Relaxed structures: Fd-3m LuRh2(100) on Cmc21 Ca3Ti2O7(100)

1 cell of LuRh2(100) on 1 of Ca3Ti2O7(100), with [01-1] along [010]; the film is strained by +4.0% and +3.3% in the plane and −4.0% along its normal. The learned potential PET-MAD placed the film on the substrate, for up to three pairs of terminations. DFT then relaxed up to 6 Å on each side of the interface, with the rest of the substrate held and the rest of the film rigid, and the same atoms of each slab alone.

The interface (12 Ca, 7 Lu, 28 O, 14 Rh and 8 Ti atoms), relaxed in r2SCAN+rVV10:
69
Lattice="5.3996 0 0 0 5.4357 0 0 0 44.8" pbc="T T F"
O 3.705 0.065 6.985
O 1.698 2.784 6.984
Ca 1.457 0.459 7.196
Ca 3.951 3.181 7.196
O 5.151 1.801 8.607
O 0.252 4.52 8.608
Ti 4.054 0.261 8.84
Ti 1.35 2.978 8.839
O 2.455 1.294 9.141
O 2.946 4.013 9.142
Ca 1.363 0.009 10.803
O 4.432 0.291 10.788
Ca 4.04 2.73 10.803
O 0.969 3.008 10.789
O 2.491 1.343 12.412
O 2.909 4.061 12.412
Ti 4.052 0.228 12.707
Ti 1.348 2.946 12.707
O 5.189 1.768 12.945
O 0.211 4.486 12.945
Ca 1.393 0.407 14.419
Ca 4.006 3.125 14.419
O 3.713 0.103 14.613
O 1.687 2.821 14.613
O 1.013 0.103 16.646
O 4.387 2.821 16.646
Ca 4.093 0.407 16.84
Ca 1.306 3.125 16.84
O 2.489 1.768 18.314
O 2.911 4.486 18.314
Ti 1.352 0.228 18.552
Ti 4.048 2.946 18.552
O 5.191 1.343 18.847
O 0.209 4.061 18.847
O 1.756 0.278 20.505
Ca 1.333 2.747 20.493
O 3.664 3.017 20.477
Ca 4.087 5.41 20.455
O 5.162 1.287 22.045
O 0.202 4.077 22.177
Ti 1.375 0.269 22.375
Ti 4.072 2.902 22.398
O 2.43 1.805 22.661
O 2.876 4.475 22.713
Ca 4.098 0.307 24.139
O 4.515 2.651 24.196
Ca 1.336 3.273 24.194
O 1.017 0.217 24.447
Rh 3.71 2.496 26.059
Lu 1.183 0.825 26.476
Rh 2.381 3.955 27.574
Rh 5.005 4.064 27.609
Lu 3.797 1.156 28.402
Rh 1.022 2.666 29.294
Rh 1.039 5.387 29.332
Lu 3.735 3.955 30.181
Rh 2.415 1.307 31.061
Rh 5.099 1.319 31.076
Lu 1.055 4.03 31.954
Rh 3.753 2.67 32.839
Rh 3.755 5.388 32.839
Lu 1.003 1.31 33.745
Rh 2.4 4.029 34.649
Rh 5.124 4.026 34.637
Lu 3.64 1.307 35.419
Rh 1.021 0.016 36.381
Rh 1.02 2.599 36.377
Lu 3.755 4.023 37.176
Rh 4.567 1.31 37.793

The strained slab of Fd-3m LuRh2(100) alone (7 Lu and 14 Rh atoms), relaxed in r2SCAN+rVV10:
21
Lattice="5.3996 0 0 0 5.4357 0 0 0 25.6" pbc="T T F"
Rh 3.807 2.162 6.993
Lu 1.099 1.35 7.591
Rh 2.515 3.98 8.409
Rh 5.091 3.984 8.412
Lu 3.798 1.14 9.305
Rh 1.106 5.422 10.076
Rh 1.106 2.694 10.157
Lu 3.811 3.917 10.987
Rh 2.443 1.279 11.928
Rh 5.157 1.283 11.911
Lu 1.119 4.001 12.787
Rh 3.817 2.641 13.672
Rh 3.818 5.36 13.672
Lu 1.067 1.282 14.578
Rh 2.463 4.001 15.482
Rh 5.188 3.998 15.47
Lu 3.703 1.278 16.252
Rh 1.084 2.57 17.21
Rh 1.085 5.424 17.215
Lu 3.818 3.994 18.009
Rh 4.63 1.281 18.626

The interface (12 Ca, 7 Lu, 28 O, 14 Rh and 8 Ti atoms), relaxed in r2SCAN+rVV10:
69
Lattice="5.3996 0 0 0 5.4357 0 0 0 44.8" pbc="T T F"
O 3.705 0.065 7.134
O 1.698 2.784 7.134
Ca 1.457 0.459 7.345
Ca 3.951 3.181 7.346
O 5.151 1.801 8.757
O 0.252 4.52 8.758
Ti 4.054 0.261 8.99
Ti 1.35 2.978 8.988
O 2.455 1.294 9.29
O 2.946 4.013 9.291
O 4.432 0.291 10.937
O 0.969 3.008 10.938
Ca 1.363 0.009 10.953
Ca 4.04 2.73 10.953
O 2.491 1.343 12.562
O 2.909 4.061 12.562
Ti 4.052 0.228 12.857
Ti 1.348 2.946 12.857
O 5.189 1.768 13.094
O 0.211 4.486 13.094
Ca 1.393 0.407 14.569
Ca 4.006 3.125 14.569
O 3.713 0.103 14.763
O 1.687 2.821 14.763
O 1.013 0.103 16.796
O 4.387 2.821 16.796
Ca 4.093 0.407 16.99
Ca 1.306 3.125 16.99
O 2.489 1.768 18.464
O 2.911 4.486 18.464
Ti 1.352 0.228 18.702
Ti 4.048 2.946 18.702
O 5.191 1.343 18.997
O 0.209 4.061 18.997
O 1.749 0.288 20.637
Ca 1.338 2.731 20.624
O 3.664 3.013 20.612
Ca 4.076 5.425 20.617
O 5.174 1.291 22.244
O 0.244 4.048 22.26
Ti 1.338 0.239 22.495
Ti 4.053 2.973 22.597
O 2.455 1.774 22.816
O 2.915 4.509 22.834
Ca 4.036 0.482 24.279
Ca 1.307 3.132 24.306
O 4.453 2.772 24.361
O 0.984 0.114 24.528
Lu 1.157 0.28 26.575
Rh 2.517 2.889 27.26
Rh 5.044 2.863 27.251
Lu 3.836 0.175 28.32
Rh 1.089 1.597 29.045
Rh 1.083 4.264 28.967
Lu 3.791 2.889 29.929
Rh 2.464 0.161 30.783
Rh 5.164 0.166 30.814
Lu 1.096 2.886 31.681
Rh 3.794 1.526 32.566
Rh 3.796 4.245 32.566
Lu 1.099 0.167 33.471
Rh 2.476 2.889 34.362
Rh 5.13 2.884 34.351
Lu 3.8 0.167 35.247
Rh 1.097 1.516 36.086
Rh 1.093 4.248 36.093
Lu 3.803 2.886 37.044
Rh 2.544 0.162 37.726
Rh 5.056 0.168 37.733

The strained slab of Fd-3m LuRh2(100) alone (7 Lu and 14 Rh atoms), relaxed in r2SCAN+rVV10:
21
Lattice="5.3996 0 0 0 5.4357 0 0 0 25.6" pbc="T T F"
Lu 1.092 5.147 7.24
Rh 2.55 2.938 7.958
Rh 5.036 2.937 7.957
Lu 3.792 0.139 8.961
Rh 1.093 1.363 9.474
Rh 1.092 4.089 9.797
Lu 3.793 2.889 10.593
Rh 2.442 0.205 11.45
Rh 5.145 0.207 11.451
Lu 1.094 2.906 12.341
Rh 3.792 1.546 13.226
Rh 3.793 4.265 13.226
Lu 1.097 0.187 14.131
Rh 2.474 2.909 15.022
Rh 5.127 2.904 15.011
Lu 3.797 0.187 15.907
Rh 1.094 1.536 16.746
Rh 1.091 4.268 16.753
Lu 3.801 2.906 17.704
Rh 2.542 0.182 18.385
Rh 5.054 0.189 18.392

The interface (12 Ca, 7 Lu, 28 O, 14 Rh and 8 Ti atoms), relaxed in r2SCAN+rVV10:
69
Lattice="5.3996 0 0 0 5.4357 0 0 0 44.8" pbc="T T F"
O 3.705 0.065 7.116
O 1.698 2.784 7.115
Ca 1.457 0.459 7.327
Ca 3.951 3.181 7.328
O 5.151 1.801 8.738
O 0.252 4.52 8.739
Ti 4.054 0.261 8.971
Ti 1.35 2.978 8.97
O 2.455 1.294 9.272
O 2.946 4.013 9.273
Ca 1.363 0.009 10.934
O 4.432 0.291 10.919
Ca 4.04 2.73 10.935
O 0.969 3.008 10.92
O 2.491 1.343 12.543
O 2.909 4.061 12.543
Ti 4.052 0.228 12.838
Ti 1.348 2.946 12.838
O 5.189 1.768 13.076
O 0.211 4.486 13.076
Ca 1.393 0.407 14.55
Ca 4.006 3.125 14.55
O 3.713 0.103 14.744
O 1.687 2.821 14.744
O 1.013 0.103 16.777
O 4.387 2.821 16.777
Ca 4.093 0.407 16.971
Ca 1.306 3.125 16.971
O 2.489 1.768 18.446
O 2.911 4.486 18.446
Ti 1.352 0.228 18.683
Ti 4.048 2.946 18.683
O 5.191 1.343 18.978
O 0.209 4.061 18.978
O 1.747 0.294 20.628
Ca 1.335 2.719 20.578
O 3.659 3.01 20.604
Ca 4.077 5.433 20.614
O 5.201 1.309 22.243
O 0.24 4.06 22.195
Ti 1.333 0.229 22.507
Ti 4.055 2.949 22.532
O 2.508 1.73 22.793
O 2.913 4.49 22.826
Ca 1.327 3.148 24.132
Ca 3.988 0.455 24.338
O 4.481 2.803 24.329
O 0.957 0.082 24.59
Rh 4.671 2.842 26.352
Rh 1.941 2.808 26.732
Lu 0.958 0.121 26.762
Rh 3.618 1.415 28.155
Rh 3.608 4.162 28.202
Lu 0.798 2.824 29.007
Rh 2.278 0.117 29.939
Rh 5.011 0.105 29.871
Lu 3.544 2.823 30.784
Rh 0.888 1.46 31.675
Rh 0.889 4.179 31.675
Lu 3.589 0.102 32.561
Rh 2.247 2.835 33.459
Rh 4.924 2.851 33.458
Lu 0.89 0.1 34.307
Rh 3.598 1.335 35.15
Rh 3.576 4.074 35.396
Lu 0.889 2.813 35.969
Rh 5.04 0.146 36.966
Rh 2.124 0.167 36.962
Lu 3.589 2.447 37.694

The strained slab of Fd-3m LuRh2(100) alone (7 Lu and 14 Rh atoms), relaxed in r2SCAN+rVV10:
21
Lattice="5.3996 0 0 0 5.4357 0 0 0 25.6" pbc="T T F"
Rh 2.202 2.826 7.223
Rh 5.022 2.827 7.224
Lu 0.908 0.109 7.867
Rh 3.612 1.478 8.893
Rh 3.61 4.176 8.903
Lu 0.911 2.83 9.635
Rh 2.205 0.119 10.563
Rh 5.014 0.117 10.566
Lu 3.611 2.835 11.437
Rh 0.912 1.472 12.375
Rh 0.914 4.191 12.375
Lu 3.613 0.115 13.261
Rh 2.271 2.847 14.158
Rh 4.949 2.864 14.158
Lu 0.914 0.113 15.007
Rh 3.623 1.348 15.85
Rh 3.6 4.086 16.096
Lu 0.913 2.825 16.669
Rh 2.149 0.179 17.662
Rh 5.064 0.159 17.666
Lu 3.613 2.46 18.394
